Relaxed surfaces of NiGa3Ge2Y6 (P21/m)

Miller indices refer to the conventional cell with roughly a = 8.4 Å, b = 12.1 Å, c = 5.8 Å, beta = 111.5°. A slab's termination, or an adsorbate's site, needn't be the most stable one. Unless it was free, the lattice is the bulk crystal's, which may come from another functional.

A (001) slab (12 Ga, 8 Ge, 4 Ni and 24 Y atoms), relaxed in RPBE:
48
Lattice="8.488 0 0 0 12.3967 0 0 0 23.8943" pbc="T T F"
Y 2.244 7.312 7.797
Y 6.207 7.306 7.792
Y 2.244 11.283 7.797
Y 6.207 11.289 7.792
Y 1.98 3.099 7.863
Y 6.476 3.099 7.889
Ge 8.469 0.946 8.314
Ge 8.469 5.252 8.314
Ga 8.474 9.298 8.278
Ga 4.224 1.095 8.374
Ga 4.224 5.104 8.374
Ni 4.216 9.298 8.646
Ni 8.469 3.099 9.941
Ga 8.473 7.306 9.996
Ga 8.473 11.289 9.996
Ga 4.228 3.099 10.078
Ge 4.215 7.165 10.094
Ge 4.215 11.43 10.094
Y 6.445 1.045 10.741
Y 1.996 1.103 10.723
Y 1.996 5.095 10.723
Y 6.445 5.153 10.741
Y 6.269 9.298 10.699
Y 2.162 9.298 10.787
Y 8.406 3.099 13.107
Y 4.299 3.099 13.195
Y 4.123 7.244 13.153
Y 0.084 7.302 13.172
Y 0.084 11.293 13.172
Y 4.123 11.351 13.153
Ge 6.353 0.967 13.8
Ge 6.353 5.231 13.8
Ga 6.34 9.298 13.816
Ga 2.096 1.107 13.898
Ga 2.096 5.091 13.898
Ni 2.1 9.298 13.953
Ni 6.352 3.099 15.248
Ga 6.344 7.293 15.52
Ga 6.344 11.302 15.52
Ga 2.095 3.099 15.616
Ge 2.099 7.145 15.58
Ge 2.099 11.451 15.58
Y 0.101 9.298 16.032
Y 4.092 9.298 16.006
Y 4.362 1.108 16.102
Y 8.324 1.114 16.097
Y 4.362 5.09 16.102
Y 8.324 5.085 16.097

A (001) slab with N added as an adsorbate (12 Ga, 8 Ge, 1 N, 4 Ni and 24 Y atoms), relaxed in RPBE with the first 24 atoms held:
49
Lattice="8.488 0 0 0 12.3967 0 0 0 23.8943" pbc="T T F"
Y 2.244 7.312 6.547
Y 6.207 7.306 6.542
Y 2.244 11.283 6.547
Y 6.207 11.289 6.542
Y 1.98 3.099 6.613
Y 6.476 3.099 6.639
Ga 8.474 9.298 7.028
Ge 8.469 0.946 7.064
Ga 4.224 1.095 7.124
Ga 4.224 5.104 7.124
Ge 8.469 5.252 7.064
Ni 4.216 9.298 7.396
Ni 8.469 3.099 8.691
Ga 8.473 7.306 8.746
Ga 8.473 11.289 8.746
Ga 4.228 3.099 8.828
Ge 4.215 7.165 8.844
Ge 4.215 11.43 8.844
Y 6.269 9.298 9.449
Y 6.445 1.045 9.491
Y 1.996 1.103 9.473
Y 1.996 5.095 9.473
Y 6.445 5.153 9.491
Y 2.162 9.298 9.537
Y 8.401 3.099 11.868
Y 4.115 7.237 11.889
Y 0.065 7.33 11.905
Y 0.065 11.265 11.905
Y 4.115 11.358 11.888
Y 4.271 3.099 12.033
Ge 6.367 0.933 12.538
Ge 6.368 5.264 12.539
Ga 2.04 1.064 12.63
Ga 2.04 5.134 12.63
Ga 6.314 9.298 12.562
Ni 2.074 9.297 12.701
Ni 6.407 3.099 13.998
N 4.385 3.099 14.343
Ge 2.071 7.197 14.296
Ga 6.356 7.292 14.271
Ga 6.357 11.303 14.275
Ge 2.07 11.397 14.294
Ga 2.034 3.099 14.395
Y 4.087 9.298 14.75
Y 8.343 1.081 14.832
Y 8.343 5.118 14.833
Y 0.058 9.297 14.794
Y 4.288 1.014 14.885
Y 4.288 5.184 14.886

A (001) slab with N added as an adsorbate (12 Ga, 8 Ge, 1 N, 4 Ni and 24 Y atoms), relaxed in RPBE with the first 24 atoms held:
49
Lattice="8.488 0 0 0 12.3967 0 0 0 23.8943" pbc="T T F"
Y 2.244 7.312 6.547
Y 6.207 7.306 6.542
Y 2.244 11.283 6.547
Y 6.207 11.289 6.542
Y 1.98 3.099 6.613
Y 6.476 3.099 6.639
Ga 8.474 9.298 7.028
Ge 8.469 0.946 7.064
Ga 4.224 1.095 7.124
Ga 4.224 5.104 7.124
Ge 8.469 5.252 7.064
Ni 4.216 9.298 7.396
Ni 8.469 3.099 8.691
Ga 8.473 7.306 8.746
Ga 8.473 11.289 8.746
Ga 4.228 3.099 8.828
Ge 4.215 7.165 8.844
Ge 4.215 11.43 8.844
Y 6.269 9.298 9.449
Y 6.445 1.045 9.491
Y 1.996 1.103 9.473
Y 1.996 5.095 9.473
Y 6.445 5.153 9.491
Y 2.162 9.298 9.537
Y 8.381 3.09 11.881
Y 4.118 7.237 11.893
Y 0.085 7.301 11.908
Y 0.095 11.305 11.936
Y 4.113 11.373 11.92
Y 4.327 3.088 11.971
Ge 6.362 0.884 12.436
Ga 6.337 9.261 12.54
Ga 2.097 5.069 12.639
Ge 6.349 5.212 12.571
Ga 2.094 1.109 12.699
Ni 2.096 9.288 12.706
Ni 6.342 3.299 14.146
Ga 6.339 11.234 14.233
Ge 2.097 7.167 14.301
Ga 6.342 7.283 14.282
Ge 2.096 11.42 14.329
Ga 2.092 3.079 14.396
Y 8.39 5.156 14.836
Y 0.094 9.288 14.795
Y 4.096 9.287 14.766
Y 4.287 5.166 14.85
Y 4.479 1.066 15.007
Y 8.193 1.08 14.987
N 6.33 2.106 15.516
